Relaxed structures: CuZn(110) on Nb2C(0001) (anti-CdI2 structure)

The metal film is strained to fit the substrate, and the learned potential PET-MAD placed it. DFT then relaxed the substrate's upper half and the film's two nearest planes, with the rest of the film rigid.

The interface (22 C, 32 Cu, 44 Nb and 32 Zn atoms), relaxed in r2SCAN+rVV10:
130
Lattice="-1.5635 8.124 0 -10.9443 -2.708 0 0 0 27.1055" pbc="T T F"
Nb -9.381 -1.805 5.5
Nb -10.944 0.903 5.5
Nb -7.817 0.903 5.5
Nb -4.69 0.903 5.5
Nb -1.563 0.903 5.5
Nb -9.381 3.611 5.5
Nb -6.254 3.611 5.5
Nb -3.127 3.611 5.5
Nb -7.817 6.319 5.5
Nb -4.69 6.319 5.5
Nb -1.564 6.319 5.5
C -9.381 0 6.696
C -6.254 0 6.696
C -3.127 0 6.696
C 0 0 6.696
C -10.944 2.708 6.696
C -7.817 2.708 6.696
C -4.69 2.708 6.696
C -1.563 2.708 6.696
C -9.381 5.416 6.696
C -6.254 5.416 6.696
C -3.127 5.416 6.696
Nb -10.944 -0.903 7.938
Nb -7.817 -0.903 7.938
Nb -4.69 -0.903 7.938
Nb -9.381 1.805 7.938
Nb -6.254 1.805 7.938
Nb -3.127 1.805 7.938
Nb -10.944 4.513 7.938
Nb -7.817 4.513 7.938
Nb -4.69 4.513 7.938
Nb -1.564 4.513 7.938
Nb -3.127 7.221 7.938
Nb -10.926 0.893 10.427
Nb -4.699 0.894 10.443
Nb -1.56 0.892 10.423
Nb -9.365 3.615 10.44
Nb -3.122 3.596 10.435
Nb -4.689 6.307 10.414
Nb -1.552 6.319 10.421
Nb -9.369 -1.803 10.457
Nb -7.798 0.892 10.479
Nb -6.247 3.594 10.451
Nb -7.828 6.318 10.455
C -10.929 2.709 11.633
C -1.558 2.712 11.647
C -3.108 5.403 11.637
C -9.38 -0.002 11.697
C -6.259 -0.002 11.744
C -3.13 -0.004 11.656
C -0.011 0.002 11.673
C -7.798 2.698 11.695
C -4.668 2.7 11.68
C -9.388 5.409 11.7
C -6.246 5.39 11.658
Nb -4.674 -0.954 12.854
Nb -10.972 -0.891 12.891
Nb -9.387 1.823 12.885
Nb -3.086 1.796 12.897
Nb -10.984 4.49 12.906
Nb -7.815 4.507 12.917
Nb -4.66 4.524 12.897
Nb -1.527 4.531 12.876
Nb -3.151 7.183 12.873
Nb -7.855 -0.937 12.982
Nb -6.195 1.848 12.969
Cu -9.665 4.93 15.148
Cu -7.19 5.956 15.111
Cu -4.68 6.395 15.129
Cu -1.798 6.883 15.137
Zn -4.594 0.249 15.204
Cu -9.385 0.581 15.2
Zn -1.945 0.628 15.174
Zn -10.931 2.563 15.166
Cu -3.907 2.561 15.249
Zn -8.342 2.979 15.207
Cu -1.081 2.955 15.153
Zn -5.922 3.871 15.197
Zn -2.915 4.72 15.189
Zn -10.085 -1.766 15.251
Cu -6.687 1.345 15.467
Zn -7.522 -0.879 15.615
Zn -2.423 2.523 17.315
Cu -4.207 4.22 17.309
Zn -11.385 4.508 17.253
Cu -1.443 4.886 17.287
Zn -5.942 5.877 17.326
Zn -3.204 6.573 17.275
Cu -5.996 -0.453 17.41
Cu -3.358 0.145 17.382
Zn -10.675 0.477 17.351
Cu -0.662 0.804 17.365
Zn -5.123 1.883 17.369
Cu -9.636 2.85 17.374
Cu -6.981 3.455 17.406
Zn -8.616 5.258 17.371
Cu -8.973 -1.277 17.482
Zn -7.981 1.073 17.461
Zn -10.25 -1.538 19.471
Zn -7.514 -0.861 19.471
Zn -4.778 -0.184 19.471
Zn -2.042 0.493 19.471
Cu -9.273 0.832 19.471
Cu -6.537 1.509 19.471
Cu -3.801 2.186 19.471
Zn -11.032 2.524 19.471
Cu -1.065 2.863 19.471
Zn -8.296 3.201 19.471
Zn -5.56 3.878 19.471
Zn -2.824 4.555 19.471
Cu -10.055 4.894 19.471
Cu -7.319 5.571 19.471
Cu -4.583 6.248 19.471
Cu -1.846 6.925 19.471
Cu -8.882 -1.199 21.526
Cu -6.146 -0.522 21.526
Cu -3.41 0.155 21.526
Zn -10.641 0.493 21.526
Cu -0.674 0.832 21.526
Zn -7.905 1.17 21.526
Zn -5.169 1.847 21.526
Zn -2.433 2.524 21.526
Cu -9.664 2.863 21.526
Cu -6.928 3.54 21.526
Cu -4.192 4.217 21.526
Zn -11.423 4.555 21.526
Cu -1.456 4.894 21.526
Zn -8.687 5.232 21.526
Zn -5.951 5.909 21.526
Zn -3.215 6.586 21.526

The substrate's slab alone (22 C and 44 Nb atoms), relaxed in r2SCAN+rVV10:
66
Lattice="-1.5635 8.124 0 -10.9443 -2.708 0 0 0 27.1055" pbc="T T F"
Nb -9.381 -1.805 5.5
Nb -10.944 0.903 5.5
Nb -7.817 0.903 5.5
Nb -4.69 0.903 5.5
Nb -1.563 0.903 5.5
Nb -9.381 3.611 5.5
Nb -6.254 3.611 5.5
Nb -3.127 3.611 5.5
Nb -7.817 6.319 5.5
Nb -4.69 6.319 5.5
Nb -1.564 6.319 5.5
C -9.381 0 6.696
C -6.254 0 6.696
C -3.127 0 6.696
C 0 0 6.696
C -10.944 2.708 6.696
C -7.817 2.708 6.696
C -4.69 2.708 6.696
C -1.563 2.708 6.696
C -9.381 5.416 6.696
C -6.254 5.416 6.696
C -3.127 5.416 6.696
Nb -10.944 -0.903 7.938
Nb -7.817 -0.903 7.938
Nb -4.69 -0.903 7.938
Nb -9.381 1.805 7.938
Nb -6.254 1.805 7.938
Nb -3.127 1.805 7.938
Nb -10.944 4.513 7.938
Nb -7.817 4.513 7.938
Nb -4.69 4.513 7.938
Nb -1.564 4.513 7.938
Nb -3.127 7.221 7.938
Nb -9.375 -1.799 10.456
Nb -10.938 0.909 10.456
Nb -7.811 0.909 10.456
Nb -4.684 0.909 10.456
Nb -1.557 0.909 10.456
Nb -9.375 3.617 10.456
Nb -6.248 3.617 10.456
Nb -3.121 3.617 10.456
Nb -7.811 6.325 10.456
Nb -4.684 6.325 10.456
Nb -1.557 6.325 10.456
C -10.939 -2.705 11.695
C -9.376 0.003 11.695
C -6.249 0.003 11.695
C -3.122 0.003 11.695
C -10.939 2.711 11.695
C -7.812 2.711 11.695
C -4.685 2.711 11.695
C -1.558 2.71 11.695
C -9.376 5.419 11.695
C -6.249 5.418 11.695
C -3.122 5.418 11.695
Nb -10.939 -0.902 12.892
Nb -7.812 -0.902 12.892
Nb -4.685 -0.902 12.892
Nb -9.376 1.806 12.892
Nb -6.249 1.806 12.892
Nb -3.122 1.806 12.892
Nb -10.939 4.514 12.892
Nb -7.812 4.514 12.892
Nb -4.686 4.514 12.892
Nb -1.559 4.514 12.892
Nb -3.122 7.222 12.892

The strained film alone (32 Cu and 32 Zn atoms), relaxed in r2SCAN+rVV10:
64
Lattice="-1.5635 8.124 0 -10.9443 -2.708 0 0 0 27.1055" pbc="T T F"
Zn -10.207 -1.565 14.927
Zn -7.471 -0.888 14.927
Zn -4.735 -0.211 14.927
Zn -1.999 0.466 14.927
Zn -10.989 2.497 14.927
Zn -8.253 3.174 14.927
Zn -5.517 3.851 14.927
Zn -2.781 4.528 14.927
Cu -9.23 0.804 15.125
Cu -6.494 1.481 15.125
Cu -3.758 2.158 15.125
Cu -1.022 2.835 15.125
Cu -10.012 4.866 15.125
Cu -7.276 5.543 15.125
Cu -4.54 6.22 15.125
Cu -1.804 6.897 15.125
Cu -8.839 -1.224 17.101
Cu -6.103 -0.547 17.101
Cu -3.367 0.13 17.101
Cu -0.631 0.807 17.101
Cu -9.621 2.838 17.101
Cu -6.885 3.515 17.101
Cu -4.149 4.192 17.101
Cu -1.413 4.869 17.101
Zn -10.598 0.468 17.16
Zn -7.862 1.145 17.16
Zn -5.126 1.822 17.16
Zn -2.39 2.499 17.16
Zn -11.38 4.53 17.16
Zn -8.644 5.207 17.16
Zn -5.908 5.884 17.16
Zn -3.172 6.561 17.16
Zn -10.207 -1.562 19.235
Zn -7.471 -0.885 19.235
Zn -4.735 -0.208 19.235
Zn -1.999 0.469 19.235
Cu -9.23 0.807 19.235
Cu -6.494 1.484 19.235
Cu -3.758 2.161 19.235
Zn -10.989 2.5 19.235
Cu -1.022 2.838 19.235
Zn -8.253 3.177 19.235
Zn -5.517 3.854 19.235
Zn -2.781 4.531 19.235
Cu -10.011 4.869 19.235
Cu -7.275 5.546 19.235
Cu -4.539 6.223 19.235
Cu -1.803 6.9 19.235
Cu -8.839 -1.224 21.29
Cu -6.103 -0.547 21.29
Cu -3.367 0.13 21.29
Zn -10.598 0.469 21.29
Cu -0.631 0.807 21.29
Zn -7.862 1.146 21.29
Zn -5.126 1.823 21.29
Zn -2.39 2.5 21.29
Cu -9.621 2.838 21.29
Cu -6.885 3.515 21.29
Cu -4.149 4.192 21.29
Zn -11.38 4.531 21.29
Cu -1.412 4.869 21.29
Zn -8.643 5.208 21.29
Zn -5.907 5.885 21.29
Zn -3.171 6.562 21.29
